Relaxed structures from a DFT study of Si on Hf's site in HfSiO4 (I41/amd)

They can include metastable forms and reference structures, such as a clean host or a free molecule. Learned potentials proposed many of the starting structures, and made any amorphous part.

A periodic cell (Hf29O120Si31), relaxed in HSE06:
180
Lattice="9.8859 3.2953 8.9375 3.2953 -9.8859 -8.9375 -3.2953 9.8859 -8.9375" pbc="T T T"
O -0.001 1.232 -15.989
Si 0.003 0.024 -14.901
O 1.21 -3.293 -14.505
O 1.219 0.023 -13.824
Hf 3.297 0.009 -13.422
Si 0.004 3.268 -13.384
O 3.288 -2.08 -13.07
O 3.311 2.06 -12.981
O 0.005 2.064 -12.297
O 0.004 4.486 -12.316
Si 3.29 -3.295 -12.042
Hf 0.006 -0.017 -11.905
Si 3.299 3.274 -11.913
O 2.094 -0.123 -11.491
O 4.513 -0.104 -11.507
O -2.093 6.602 -11.478
O 4.534 -3.294 -10.958
O 2.212 -3.295 -10.824
O 2.093 3.247 -10.829
O 4.505 3.252 -10.827
Si 3.305 -6.389 -10.421
Si 3.311 -0.202 -10.418
Hf -0.004 3.281 -10.425
Hf 6.591 3.296 -10.42
O 6.576 -1.221 -10.019
O 0.012 1.199 -10.001
O 6.584 1.206 -10.015
O -0.001 5.369 -10.015
Si 3.563 -3.295 -9.511
O 3.369 -5.051 -9.419
O 3.372 -1.539 -9.417
O 3.302 5.335 -9.352
O 3.292 -7.587 -9.33
O 3.293 0.997 -9.329
Si -0.002 6.59 -8.956
Hf 3.297 -9.814 -8.938
Si 0.006 -0.014 -8.926
Si 6.577 -0.007 -8.937
Hf 3.292 3.224 -8.941
O 1.26 -3.297 -8.58
O 5.13 -3.295 -8.622
O 1.201 3.264 -8.532
O 5.376 3.273 -8.523
O 7.803 3.311 -8.522
O 5.372 -6.562 -7.859
O 5.368 -0.019 -7.859
O 7.791 -0.001 -7.859
O -1.218 6.593 -7.882
O 1.212 6.584 -7.879
O 1.217 -0.042 -7.85
Si 6.374 -3.292 -7.498
Si -0.015 3.276 -7.459
Hf 3.309 6.569 -7.464
Hf 3.298 -6.515 -7.383
Hf 3.293 -0.077 -7.382
Si 6.589 3.294 -7.444
O 3.289 2.063 -7.055
O 9.891 2.108 -7.042
O 3.289 4.483 -7.048
O 3.296 -4.601 -6.836
O 3.291 -1.991 -6.836
O 6.454 -4.5 -6.409
O 6.451 -2.086 -6.412
O -0.014 2.071 -6.376
O 6.595 2.079 -6.37
O -0.009 4.497 -6.399
O 6.588 4.507 -6.37
O 0.002 8.685 -6.402
Hf 6.581 -6.581 -5.965
Hf 6.58 -0.005 -5.957
Si 3.291 3.271 -5.969
Hf -0.003 6.592 -6.027
Hf 6.603 6.601 -5.961
Si 3.276 -3.296 -5.934
O 2.084 6.584 -5.559
O 4.516 6.586 -5.569
O 4.521 -6.664 -5.508
O 8.674 -0.001 -5.541
O 2.067 0.067 -5.503
O 4.516 0.068 -5.507
O 8.665 6.524 -5.504
O 8.636 -3.286 -4.897
O 2.077 3.281 -4.89
O 4.503 3.279 -4.889
O 8.68 3.298 -4.88
O 2.087 9.888 -4.891
O 2.071 -3.296 -4.824
O 4.486 -3.294 -4.82
Hf 6.546 -3.3 -4.473
Si 9.896 -0.002 -4.47
Hf -0.011 3.288 -4.486
Hf 6.593 3.292 -4.468
Si 3.307 6.591 -4.497
Si 3.293 0.022 -4.447
O 6.593 -5.394 -4.053
O 6.607 -1.218 -4.062
O -0.014 5.376 -4.132
O -0.021 1.24 -4.04
O 6.618 1.211 -4.044
O 6.576 5.375 -4.043
O 6.583 7.805 -4.049
O 9.879 -5.374 -3.389
O 3.29 -1.193 -3.376
O 9.926 -1.211 -3.392
O 3.296 1.228 -3.362
O 9.932 1.203 -3.388
O 3.323 5.385 -3.412
O 3.322 7.801 -3.414
Hf 3.287 -3.296 -2.98
Hf 9.878 -3.287 -2.977
Si -0.003 0.029 -2.968
Si 6.621 -0.008 -2.974
Hf 3.294 3.3 -2.983
Si 6.603 6.592 -2.979
Hf 3.298 9.892 -2.989
O 5.381 -3.31 -2.551
O 7.805 -3.312 -2.566
O 11.973 -3.177 -2.557
O 5.377 3.301 -2.565
O 7.805 3.296 -2.562
O 1.212 3.405 -2.572
O 5.367 9.898 -2.558
O 5.403 -0.008 -1.902
O 7.832 -0.015 -1.891
O 1.206 0.056 -1.886
O 5.391 6.601 -1.888
O 7.797 6.594 -1.889
Si 6.599 -3.327 -1.484
Hf 3.311 0.013 -1.487
Si 6.59 3.298 -1.488
Hf 3.356 6.597 -1.538
Si 6.576 9.914 -1.477
Hf 9.933 -0.005 -1.439
O 9.902 -4.51 -1.072
O 3.295 -2.075 -1.077
O 9.882 -2.092 -1.081
O 3.292 2.106 -1.075
O 9.877 2.079 -1.075
O 3.281 4.531 -1.082
O 6.605 -2.111 -0.407
O 6.596 2.086 -0.412
O 6.575 4.517 -0.414
O 6.562 8.693 -0.404
O 6.577 11.137 -0.407
Si 9.902 -3.295 0.003
Hf 6.624 -0.011 -0.001
Si 3.287 3.317 0
Hf 6.562 6.601 0.02
O 2.087 0.035 0.405
O 4.52 0.013 0.401
O 8.708 -0.003 0.428
O 4.337 6.595 0.395
O 8.648 6.58 0.412
O 8.685 -3.308 1.073
O 11.111 -3.262 1.082
O 4.502 3.314 1.075
O 8.673 3.295 1.081
Si 3.306 0.021 1.474
Si 9.976 -0.001 1.469
Hf 6.588 3.292 1.487
Hf 6.576 9.912 1.488
O 6.597 -1.22 1.897
O 6.596 1.21 1.897
O 6.548 5.389 1.889
O 6.556 7.805 1.892
O 9.926 -1.208 2.568
O 3.307 1.226 2.558
O 9.922 1.206 2.572
Si 6.6 -0.004 2.971
Hf 9.887 3.281 2.984
Si 6.557 6.595 2.976
O 5.372 3.303 3.391
O 7.797 3.303 3.392
O 7.78 6.581 4.045
O 7.807 0.003 4.051
Hf 9.898 0.007 4.471
Si 6.585 3.302 4.468
O 9.878 2.104 4.901
O 6.59 2.088 5.546
O 8.676 3.342 7.054

A periodic cell (Hf29O120Si31), relaxed in HSE06:
180
Lattice="9.8859 3.2953 8.9375 3.2953 -9.8859 -8.9375 -3.2953 9.8859 -8.9375" pbc="T T T"
O 0.005 1.231 -15.991
Si 0.005 0.024 -14.904
O 1.209 -3.295 -14.504
O 1.22 0.02 -13.826
Hf 3.305 0.008 -13.424
Si 0 3.27 -13.384
O 3.297 -2.082 -13.063
O 3.312 2.06 -12.982
O -0.003 2.066 -12.297
O -0.002 4.486 -12.313
Si 3.295 -3.295 -12.028
Hf 0.006 -0.009 -11.913
Si 3.295 3.273 -11.91
O 2.09 -0.105 -11.503
O 4.508 -0.1 -11.506
O -2.092 6.602 -11.48
O 2.142 -3.296 -10.872
O 4.45 -3.295 -10.874
O 2.086 3.249 -10.829
O 4.503 3.254 -10.826
Si 3.291 -6.405 -10.42
Si 3.299 -0.186 -10.42
Hf -0.021 3.282 -10.424
Hf 6.59 3.295 -10.421
O 6.565 -1.213 -10.019
O 0.001 1.195 -10.007
O 6.581 1.21 -10.015
O -0.004 5.37 -10.013
O 3.294 -5.084 -9.406
Si 3.3 -3.295 -9.435
O 3.298 -1.507 -9.406
O 3.295 -7.61 -9.335
O 3.295 1.019 -9.335
O 3.306 5.341 -9.347
Si -0.001 6.59 -8.953
Hf 3.302 -9.816 -8.94
Si 0.009 -0.017 -8.933
Si 6.572 -0.003 -8.937
Hf 3.287 3.225 -8.94
O 1.485 -3.296 -8.589
O 5.1 -3.295 -8.589
O 1.192 3.264 -8.535
O 5.376 3.277 -8.523
O 7.804 3.313 -8.523
O 5.37 -6.565 -7.856
O 1.219 -0.026 -7.855
O 5.362 -0.017 -7.859
O 7.786 0.002 -7.862
O -1.217 6.594 -7.879
O 1.215 6.587 -7.879
Si 6.344 -3.293 -7.49
Si -0.027 3.276 -7.463
Hf 3.311 6.566 -7.458
Hf 3.297 -6.516 -7.388
Hf 3.292 -0.075 -7.388
Si 6.59 3.295 -7.445
O 3.289 2.064 -7.054
O 9.893 2.107 -7.044
O 3.287 4.483 -7.045
O 3.296 -4.603 -6.821
O 3.293 -1.987 -6.821
O 6.457 -4.5 -6.394
O 6.452 -2.087 -6.397
O -0.021 2.071 -6.379
O 6.593 2.081 -6.37
O -0.013 4.497 -6.4
O 6.587 4.509 -6.37
O 0.011 8.684 -6.4
Hf 6.58 -6.578 -5.961
Hf 0.009 -0.013 -5.96
Hf 6.575 -0.008 -5.959
Si 3.289 3.271 -5.967
Hf -0.001 6.591 -6.021
Hf 6.605 6.599 -5.959
Si 3.294 -3.295 -5.921
O 8.669 0 -5.555
O 2.085 6.59 -5.567
O 4.512 6.59 -5.555
O 4.52 -6.665 -5.504
O 2.07 0.074 -5.504
O 4.517 0.072 -5.506
O 8.663 6.518 -5.506
O 8.641 -3.292 -4.895
O 2.074 3.276 -4.889
O 4.5 3.286 -4.885
O 8.68 3.304 -4.884
O 2.105 9.891 -4.899
O 2.09 -3.296 -4.809
O 4.499 -3.295 -4.809
Hf 6.555 -3.3 -4.471
Si 9.885 -0.002 -4.486
Hf -0.011 3.287 -4.487
Hf 6.59 3.295 -4.468
Si 3.295 6.593 -4.486
Si 3.294 0.025 -4.447
O 6.612 -1.216 -4.055
O -0.003 5.377 -4.125
O 6.568 7.806 -4.054
O 6.597 -5.394 -4.048
O -0.018 1.235 -4.044
O 6.619 1.213 -4.04
O 6.562 5.377 -4.04
O 9.882 -5.379 -3.394
O 3.297 -1.191 -3.375
O 9.899 -1.211 -3.404
O 3.298 1.229 -3.359
O 9.903 1.203 -3.4
O 3.279 5.388 -3.401
O 3.283 7.802 -3.404
Hf 3.295 -3.295 -2.972
Hf 9.881 -3.296 -2.984
Si -0.001 0.022 -2.973
Si 6.615 -0.005 -2.973
Hf 3.288 3.304 -2.976
Si 6.566 6.596 -2.973
Hf 3.3 9.887 -2.985
O 7.813 -3.308 -2.561
O 11.968 -3.195 -2.568
O 5.375 3.297 -2.562
O 7.806 3.293 -2.562
O 1.204 3.4 -2.565
O 5.367 9.898 -2.561
O 5.386 -3.307 -2.542
O 1.209 0.046 -1.891
O 5.41 -0.007 -1.889
O 7.831 -0.012 -1.886
O 5.35 6.602 -1.885
O 7.77 6.598 -1.889
Si 6.606 -3.323 -1.48
Hf 3.315 0.013 -1.487
Hf 9.913 -0.006 -1.497
Si 6.59 3.295 -1.489
Hf 3.27 6.596 -1.5
Si 6.574 9.914 -1.48
O 9.894 -4.506 -1.077
O 3.298 -2.075 -1.075
O 9.91 -2.083 -1.081
O 3.293 2.1 -1.07
O 9.907 2.069 -1.078
O 3.272 4.522 -1.078
O 6.622 -2.104 -0.405
O 6.609 2.079 -0.413
O 6.571 4.511 -0.413
O 6.558 8.694 -0.405
O 6.579 11.135 -0.409
Si 9.904 -3.293 0.001
Hf 6.65 -0.011 0.011
Si 3.285 3.312 0.005
Hf 6.531 6.601 0.011
O 2.102 0.031 0.403
O 4.545 0.011 0.408
O 8.863 -0.005 0.402
O 4.314 6.595 0.401
O 8.635 6.579 0.408
O 8.689 -3.298 1.076
O 11.113 -3.279 1.078
O 4.503 3.308 1.076
O 8.677 3.283 1.076
Si 10.129 -0.003 1.448
Si 3.321 0.019 1.474
Hf 6.59 3.295 1.485
Hf 6.574 9.911 1.48
O 6.634 -1.215 1.888
O 6.636 1.204 1.887
O 6.544 5.387 1.886
O 6.546 7.805 1.887
O 10.021 -1.209 2.542
O 10.016 1.205 2.544
O 3.315 1.224 2.558
Si 6.624 -0.005 2.97
Si 6.555 6.595 2.97
O 5.377 3.294 3.387
O 7.803 3.296 3.387
O 7.834 -0.003 4.042
O 7.78 6.585 4.039
Hf 9.919 0.005 4.467
Si 6.59 3.295 4.465
O 9.879 2.099 4.89
O 6.594 2.083 5.544
O 8.677 3.336 7.049

A periodic cell (Hf29O120Si31, charge -1, net moment 1 μB), relaxed in HSE06:
180
Lattice="9.8859 3.2953 8.9375 3.2953 -9.8859 -8.9375 -3.2953 9.8859 -8.9375" pbc="T T T"
O 0.004 1.218 -15.974
Si 0.005 0.008 -14.894
O 1.216 -3.298 -14.467
O 1.22 0.001 -13.821
Hf 3.297 -0.003 -13.391
Si 0.005 3.276 -13.391
O 3.35 -2.089 -12.993
O 3.307 2.081 -12.985
O 0.003 2.069 -12.312
O -0.001 4.489 -12.319
Si 3.237 -3.309 -11.939
Hf 0.009 -0.021 -11.907
Si 3.302 3.297 -11.913
O 2.096 -0.027 -11.505
O 4.514 0.01 -11.516
O -2.088 6.595 -11.495
O 1.979 -3.349 -10.993
O 4.451 -3.372 -10.798
O 2.085 3.311 -10.845
O 4.519 3.31 -10.845
Si 3.327 -6.558 -10.437
Si 3.311 -0.013 -10.412
Hf 0.013 3.289 -10.425
Hf 6.591 3.298 -10.423
O 6.573 -1.235 -10.007
O 0.009 1.217 -10.001
O 6.598 1.202 -10.021
O -0.008 5.373 -10.012
O 3.458 -5.302 -9.374
O 3.283 1.254 -9.398
O 3.289 -7.741 -9.341
O 3.378 -1.179 -9.321
O 3.301 5.371 -9.343
Si 3.736 -3.595 -9.189
Hf 3.297 -9.864 -8.934
Si 0 -0.003 -8.933
Si 6.592 -0.008 -8.94
Hf 3.3 3.273 -8.928
Si -0.005 6.588 -8.941
O 5.35 -3.412 -8.585
O 1.21 3.3 -8.524
O 5.39 3.292 -8.524
O 7.811 3.296 -8.519
O 5.389 -6.598 -7.855
O 1.202 -0.003 -7.851
O 7.814 -0.013 -7.876
O -1.215 6.589 -7.861
O 1.209 6.584 -7.866
O 5.401 0.029 -7.848
Si 6.556 -3.321 -7.456
Hf 3.3 -0.09 -7.481
Hf 3.3 6.582 -7.454
Hf 3.307 -6.553 -7.403
Si 0 3.29 -7.449
Si 6.597 3.298 -7.444
O 3.301 2.07 -7.053
O 9.89 2.09 -7.034
O 3.305 4.502 -7.025
O 3.36 -4.571 -6.941
O 3.332 -1.971 -6.822
O 6.567 -4.523 -6.382
O 6.529 -2.094 -6.407
O -0.008 2.083 -6.37
O 6.61 2.088 -6.366
O -0.003 4.505 -6.379
O 6.594 4.514 -6.373
O -0.004 8.669 -6.373
Hf 6.595 -6.603 -5.951
Si 3.298 -3.298 -5.965
Hf 0.016 -0.011 -5.958
Hf 6.578 0.004 -5.962
Si 3.303 3.269 -5.97
Hf 0.004 6.589 -5.966
Hf 6.597 6.603 -5.957
O 8.674 0 -5.565
O 2.089 6.579 -5.559
O 4.52 -6.642 -5.52
O 2.061 0.05 -5.512
O 4.534 0.062 -5.511
O 4.515 6.592 -5.54
O 8.674 6.562 -5.525
O 2.08 -3.337 -4.865
O 8.654 -3.308 -4.896
O 2.09 3.281 -4.89
O 4.513 3.282 -4.883
O 8.677 3.311 -4.884
O 2.08 9.882 -4.877
O 4.503 -3.329 -4.842
Hf 6.565 -3.3 -4.463
Si 3.297 0.005 -4.476
Si 9.871 -0.003 -4.461
Hf 0.003 3.294 -4.481
Hf 6.603 3.29 -4.467
Si 3.294 6.584 -4.481
O 6.592 -5.383 -4.06
O 6.601 -1.217 -4.063
O 0.05 5.373 -4.083
O 6.59 5.375 -4.05
O -0.021 1.226 -4.042
O 6.618 1.214 -4.046
O 6.596 7.801 -4.046
O 9.896 -5.372 -3.388
O 3.288 -1.212 -3.398
O 9.828 -1.238 -3.422
O 3.295 1.208 -3.376
O 9.85 1.226 -3.414
O 3.299 5.377 -3.395
O 3.276 7.787 -3.387
Hf 3.289 -3.303 -2.994
Hf 9.875 -3.278 -2.973
Si -0.002 0.01 -2.974
Si 6.609 -0.006 -2.976
Hf 3.309 3.274 -2.99
Si 6.611 6.587 -2.98
Hf 3.288 9.894 -2.986
O 5.374 -3.299 -2.552
O 7.794 -3.316 -2.569
O 1.229 3.293 -2.581
O 5.381 3.297 -2.565
O 7.803 3.308 -2.564
O 5.37 9.878 -2.558
O 11.981 -3.233 -2.546
O 1.209 0.022 -1.895
O 5.375 -0.007 -1.918
O 7.801 -0.01 -1.884
O 5.392 6.591 -1.904
O 7.808 6.587 -1.892
Si 6.591 -3.306 -1.484
Hf 3.3 -0.007 -1.495
Si 6.593 3.299 -1.487
Hf 3.356 6.583 -1.528
Si 6.585 9.892 -1.485
Hf 9.927 -0.003 -1.428
O 9.905 -4.517 -1.064
O 3.288 -2.083 -1.075
O 9.845 -2.106 -1.089
O 3.3 2.081 -1.073
O 9.859 2.097 -1.084
O 3.305 4.504 -1.083
O 6.588 -2.094 -0.408
O 6.581 2.09 -0.411
O 6.585 4.516 -0.414
O 6.588 8.674 -0.412
O 6.589 11.109 -0.411
Si 9.895 -3.296 0.004
Hf 6.585 -0.004 -0.006
Si 3.303 3.292 0.002
Hf 6.6 6.594 0.014
O 2.077 0.006 0.418
O 4.497 -0.005 0.409
O 10.989 -0.033 0.368
O 4.471 6.593 0.402
O 8.669 6.587 0.418
O 8.581 0.008 0.479
O 8.685 -3.304 1.085
O 11.117 -3.264 1.071
O 4.513 3.3 1.078
O 8.667 3.296 1.076
Si 3.292 -0.003 1.491
Si 9.861 -0.005 1.483
Hf 6.596 3.288 1.495
Hf 6.587 9.894 1.498
O 6.562 -1.225 1.913
O 6.557 1.217 1.917
O 6.584 5.381 1.9
O 6.587 7.8 1.903
O 9.862 -1.212 2.586
O 3.304 1.209 2.568
O 9.876 1.205 2.584
Si 6.583 -0.005 2.978
Si 6.582 6.589 2.985
O 5.38 3.305 3.4
O 7.805 3.299 3.393
O 7.793 -0.007 4.06
O 7.798 6.59 4.059
Hf 9.895 0.002 4.463
Si 6.597 3.304 4.472
O 9.883 2.087 4.897
O 6.597 2.088 5.545
O 8.676 3.308 7.045

A periodic cell (Hf29O120Si31, charge -2), relaxed in HSE06:
180
Lattice="9.8859 3.2953 8.9375 3.2953 -9.8859 -8.9375 -3.2953 9.8859 -8.9375" pbc="T T T"
O 0.001 1.214 -15.982
Si -0.001 0.01 -14.899
O 1.21 -3.293 -14.472
O 1.214 0.003 -13.828
Hf 3.294 -0.006 -13.395
Si 0.001 3.276 -13.4
O 3.346 -2.085 -13.013
O 3.31 2.09 -12.981
O 0.001 2.074 -12.31
O -0.008 4.494 -12.329
Si 3.275 -3.308 -11.936
Hf 0.005 -0.015 -11.914
Si 3.299 3.313 -11.915
O 2.089 0.007 -11.518
O 4.508 0.032 -11.521
O -2.089 6.594 -11.492
O 1.949 -3.329 -11.077
O 4.526 -3.377 -10.9
O 2.078 3.349 -10.856
O 4.521 3.348 -10.855
Si 3.329 -6.605 -10.429
Si 3.301 0.065 -10.423
Hf 0.009 3.292 -10.431
Hf 6.588 3.299 -10.427
O 6.575 -1.224 -10.013
O 0.009 1.222 -10
O 6.587 1.208 -10.019
O -0.01 5.377 -10.013
O 3.28 -7.831 -9.377
O 3.28 1.349 -9.444
O 3.464 -5.423 -9.327
O 3.346 -1.056 -9.305
O 3.304 5.394 -9.341
Si 3.601 -3.526 -9.044
Si 0 -0.001 -8.935
Si 6.587 -0.005 -8.941
Hf 3.297 3.311 -8.928
Si -0.004 6.589 -8.939
O 5.444 -3.425 -8.589
O 1.21 3.31 -8.525
O 5.387 3.303 -8.526
O 7.805 3.289 -8.522
O 7.812 -0.012 -7.88
O -1.216 6.591 -7.863
O 1.211 6.585 -7.866
O 5.403 -6.618 -7.844
O 1.196 0.012 -7.846
O 5.4 0.036 -7.843
Si 6.604 -3.321 -7.457
Hf 3.297 -0.08 -7.48
Si 0 3.292 -7.452
Hf 3.313 -6.554 -7.43
Si 6.594 3.299 -7.447
Hf 3.299 6.596 -7.448
O 3.299 2.079 -7.057
O 9.882 2.084 -7.029
O 3.306 4.513 -7.02
O 3.349 -4.611 -6.854
O 3.326 -1.955 -6.789
O 6.596 -4.519 -6.369
O 6.556 -2.094 -6.396
O -0.01 2.085 -6.372
O 6.609 2.09 -6.369
O -0.004 4.507 -6.385
O 6.587 4.514 -6.376
O -0.007 8.669 -6.38
Hf 0.014 -0.007 -5.956
Hf 6.579 0.002 -5.963
Si 3.303 3.273 -5.971
Hf 0.003 6.589 -5.956
Hf 6.6 6.602 -5.958
Hf 6.592 -6.599 -5.95
Si 3.297 -3.295 -5.946
O 8.672 -0.002 -5.573
O 2.093 6.579 -5.556
O 4.524 -6.66 -5.515
O 2.056 0.061 -5.504
O 4.538 0.072 -5.501
O 8.663 6.54 -5.521
O 4.516 6.6 -5.55
O 2.076 -3.32 -4.85
O 8.665 -3.312 -4.897
O 2.09 3.283 -4.894
O 4.514 3.275 -4.888
O 8.671 3.323 -4.889
O 2.075 9.884 -4.873
O 4.507 -3.314 -4.831
Hf 6.573 -3.295 -4.469
Si 3.297 0.009 -4.474
Si 9.867 0 -4.466
Hf 0.006 3.3 -4.475
Hf 6.598 3.293 -4.47
Si 3.301 6.585 -4.478
O 6.588 -5.373 -4.066
O 6.604 -1.212 -4.06
O 0.039 5.373 -4.101
O 6.576 5.375 -4.052
O -0.028 1.218 -4.043
O 6.625 1.217 -4.049
O 6.591 7.8 -4.047
O 9.903 -5.371 -3.392
O 3.289 -1.21 -3.397
O 9.81 -1.24 -3.436
O 3.292 1.21 -3.374
O 9.823 1.238 -3.433
O 3.328 5.366 -3.412
O 3.297 7.798 -3.401
Hf 3.291 -3.3 -2.99
Hf 9.885 -3.276 -2.978
Si 6.612 0 -2.976
Hf 3.305 3.282 -2.989
Si 6.592 6.586 -2.978
Hf 3.283 9.886 -2.985
O 7.798 -3.308 -2.571
O 11.984 -3.252 -2.551
O 1.227 3.267 -2.589
O 5.383 3.286 -2.57
O 7.802 3.315 -2.566
O 5.369 9.881 -2.561
O 5.375 -3.291 -2.549
O 1.209 -0.004 -1.905
O 5.372 -0.001 -1.925
O 7.801 -0.003 -1.883
O 5.38 6.59 -1.902
O 7.804 6.586 -1.904
Si 6.594 -3.289 -1.487
Hf 3.293 -0.006 -1.499
Si 6.592 3.3 -1.491
Hf 3.295 6.575 -1.51
Si 6.583 9.886 -1.487
Hf 9.945 0.001 -1.447
O 9.905 -4.514 -1.067
O 3.29 -2.082 -1.074
O 9.847 -2.103 -1.097
O 3.296 2.072 -1.068
O 9.86 2.103 -1.091
O 3.325 4.485 -1.094
O 6.585 -2.08 -0.411
O 6.577 2.092 -0.414
O 6.59 4.513 -0.417
O 6.593 8.671 -0.414
O 6.585 11.097 -0.41
Hf 13.177 -6.587 0.003
Si 9.895 -3.291 -0.001
Hf 6.568 0.003 -0.01
Si 3.306 3.287 0.002
Hf 6.599 6.592 0.001
O 2.071 -0.001 0.418
O 4.487 -0.002 0.405
O 10.923 -0.029 0.359
O 4.542 6.6 0.429
O 8.674 6.586 0.411
O 8.526 0.013 0.511
O 8.682 -3.293 1.077
O 11.111 -3.274 1.071
O 4.519 3.302 1.075
O 8.665 3.29 1.072
Si 3.285 -0.002 1.49
Si 9.816 -0.002 1.488
Hf 6.595 3.292 1.494
Hf 6.587 9.887 1.497
O 6.539 -1.22 1.919
O 6.532 1.225 1.921
O 6.606 5.377 1.905
O 6.607 7.802 1.907
O 9.853 -1.21 2.589
O 3.306 1.206 2.57
O 9.866 1.208 2.586
Si 6.572 0.001 2.979
Si 6.593 6.588 2.982
O 5.379 3.31 3.401
O 7.804 3.293 3.393
O 7.788 0.003 4.053
O 7.804 6.591 4.06
Hf 9.891 0 4.464
Si 6.595 3.303 4.471
O 9.882 2.082 4.89
O 6.589 2.088 5.544
Si 9.879 3.296 5.96
O 8.668 3.279 7.035

A periodic cell (Hf29O120Si31), relaxed in DD-r2SCAN (26.9% exact exchange):
180
Lattice="9.8282 3.2761 8.9057 3.2761 -9.8282 -8.9057 -3.2761 9.8282 -8.9057" pbc="T T T"
O 0.001 1.226 -15.928
Si 0.005 0.024 -14.848
O 1.207 -3.274 -14.45
O 1.215 0.023 -13.779
Hf 3.28 0.008 -13.375
Si 0.004 3.249 -13.337
O 3.272 -2.067 -13.016
O 3.293 2.046 -12.932
O 0.004 2.051 -12.258
O 0.004 4.461 -12.276
Si 3.273 -3.276 -11.994
Hf 0.007 -0.015 -11.864
Si 3.28 3.254 -11.871
O 4.488 -0.104 -11.461
O 2.081 -0.119 -11.446
O -2.078 6.564 -11.434
O 4.497 -3.275 -10.905
O 2.191 -3.276 -10.792
O 2.078 3.229 -10.795
O 4.481 3.233 -10.794
Si 3.284 -6.356 -10.382
Si 3.291 -0.196 -10.38
Hf -0.006 3.263 -10.388
Hf 6.554 3.276 -10.383
O 6.534 -1.216 -9.979
O 0.011 1.194 -9.962
O 6.547 1.2 -9.976
O -0.001 5.336 -9.975
Si 3.514 -3.276 -9.461
O 3.339 -5.027 -9.385
O 3.341 -1.525 -9.384
O 3.275 -7.553 -9.302
O 3.275 1.001 -9.302
O 3.284 5.302 -9.323
Hf 3.281 -9.755 -8.908
Si 0.007 -0.013 -8.896
Si 6.539 -0.007 -8.906
Hf 3.272 3.203 -8.91
Si 0 6.552 -8.924
O 5.084 -3.276 -8.58
O 1.292 -3.277 -8.547
O 1.194 3.245 -8.499
O 5.344 3.254 -8.49
O 7.76 3.291 -8.488
O 1.208 6.546 -7.855
O -1.211 6.554 -7.858
O 5.339 -6.526 -7.836
O 1.214 -0.038 -7.828
O 5.334 -0.017 -7.837
O 7.747 -0.002 -7.835
Si 6.328 -3.273 -7.472
Hf 3.28 -6.48 -7.36
Hf 3.275 -0.073 -7.359
Si -0.017 3.257 -7.434
Si 6.552 3.274 -7.418
Hf 3.29 6.529 -7.437
O 3.27 2.049 -7.025
O 9.836 2.093 -7.013
O 3.27 4.458 -7.018
O 3.278 -4.575 -6.809
O 3.274 -1.979 -6.81
O 6.415 -4.475 -6.39
O 6.411 -2.072 -6.393
O -0.014 2.058 -6.358
O 6.558 2.065 -6.352
O -0.009 4.473 -6.38
O 6.55 4.482 -6.352
O 0.005 8.632 -6.383
Hf -0.001 6.553 -6.004
Hf 6.543 -6.542 -5.944
Si 3.26 -3.277 -5.912
Hf 6.543 -0.006 -5.936
Si 3.272 3.252 -5.948
Hf 6.566 6.562 -5.94
O 4.497 -6.625 -5.485
O 8.623 0 -5.518
O 2.055 0.067 -5.48
O 4.493 0.068 -5.485
O 2.071 6.546 -5.537
O 4.491 6.548 -5.543
O 8.614 6.485 -5.482
O 8.585 -3.267 -4.883
O 2.064 3.26 -4.876
O 4.479 3.26 -4.875
O 8.629 3.279 -4.868
O 2.077 9.83 -4.879
O 2.061 -3.277 -4.809
O 4.463 -3.275 -4.806
Hf 6.51 -3.281 -4.457
Si 9.839 -0.002 -4.456
Hf -0.01 3.268 -4.471
Hf 6.555 3.273 -4.453
Si 3.287 6.553 -4.48
Si 3.276 0.021 -4.432
O -0.01 5.343 -4.11
O 6.557 -5.361 -4.035
O 6.572 -1.212 -4.043
O -0.019 1.233 -4.023
O 6.582 1.206 -4.025
O 6.537 5.342 -4.025
O 6.543 7.761 -4.032
O 9.822 -5.342 -3.382
O 3.274 -1.188 -3.369
O 9.869 -1.206 -3.385
O 3.279 1.221 -3.355
O 9.874 1.198 -3.381
O 3.297 5.352 -3.402
O 3.297 7.757 -3.405
Hf 3.27 -3.277 -2.969
Hf 9.822 -3.269 -2.967
Si 0 0.027 -2.958
Si 6.586 -0.008 -2.963
Hf 3.275 3.28 -2.972
Si 6.561 6.554 -2.968
Hf 3.28 9.834 -2.978
O 7.763 -3.293 -2.553
O 5.344 3.282 -2.551
O 1.206 3.384 -2.557
O 5.349 -3.29 -2.537
O 11.901 -3.162 -2.544
O 7.762 3.277 -2.549
O 5.335 9.839 -2.545
O 5.375 -0.009 -1.898
O 7.793 -0.015 -1.889
O 1.204 0.054 -1.885
O 5.352 6.562 -1.886
O 7.75 6.556 -1.886
Si 6.562 -3.308 -1.479
Hf 3.296 0.012 -1.482
Si 6.552 3.279 -1.483
Hf 3.325 6.558 -1.529
Si 6.539 9.857 -1.472
Hf 9.881 -0.005 -1.441
O 9.844 -4.485 -1.066
O 3.277 -2.061 -1.069
O 9.829 -2.077 -1.074
O 3.275 2.091 -1.067
O 9.825 2.065 -1.068
O 3.259 4.505 -1.074
O 6.571 -2.097 -0.41
O 6.561 2.071 -0.415
O 6.536 4.492 -0.417
O 6.523 8.641 -0.407
O 6.54 11.074 -0.411
Si 9.845 -3.276 0.002
Hf 6.596 -0.012 0
Si 3.269 3.296 0
Hf 6.516 6.563 0.019
O 2.078 0.034 0.406
O 4.503 0.012 0.405
O 8.682 -0.003 0.426
O 8.593 6.541 0.415
O 4.307 6.557 0.397
O 8.634 -3.289 1.065
O 11.05 -3.247 1.072
O 4.478 3.294 1.066
O 8.622 3.275 1.072
Si 3.292 0.02 1.468
Si 9.945 -0.002 1.459
Hf 6.551 3.273 1.481
Hf 6.539 9.855 1.481
O 6.566 -1.215 1.892
O 6.566 1.204 1.893
O 6.508 5.355 1.886
O 6.516 7.762 1.888
O 3.291 1.22 2.544
O 9.883 -1.203 2.55
O 9.879 1.2 2.554
Si 6.567 -0.005 2.96
Hf 9.832 3.261 2.972
Si 6.518 6.557 2.964
O 5.341 3.282 3.382
O 7.755 3.283 3.382
O 7.768 0.001 4.032
O 7.737 6.543 4.025
Hf 9.843 0.006 4.454
Si 6.549 3.282 4.451
O 9.821 2.088 4.886
O 6.554 2.073 5.521
O 8.626 3.322 7.023
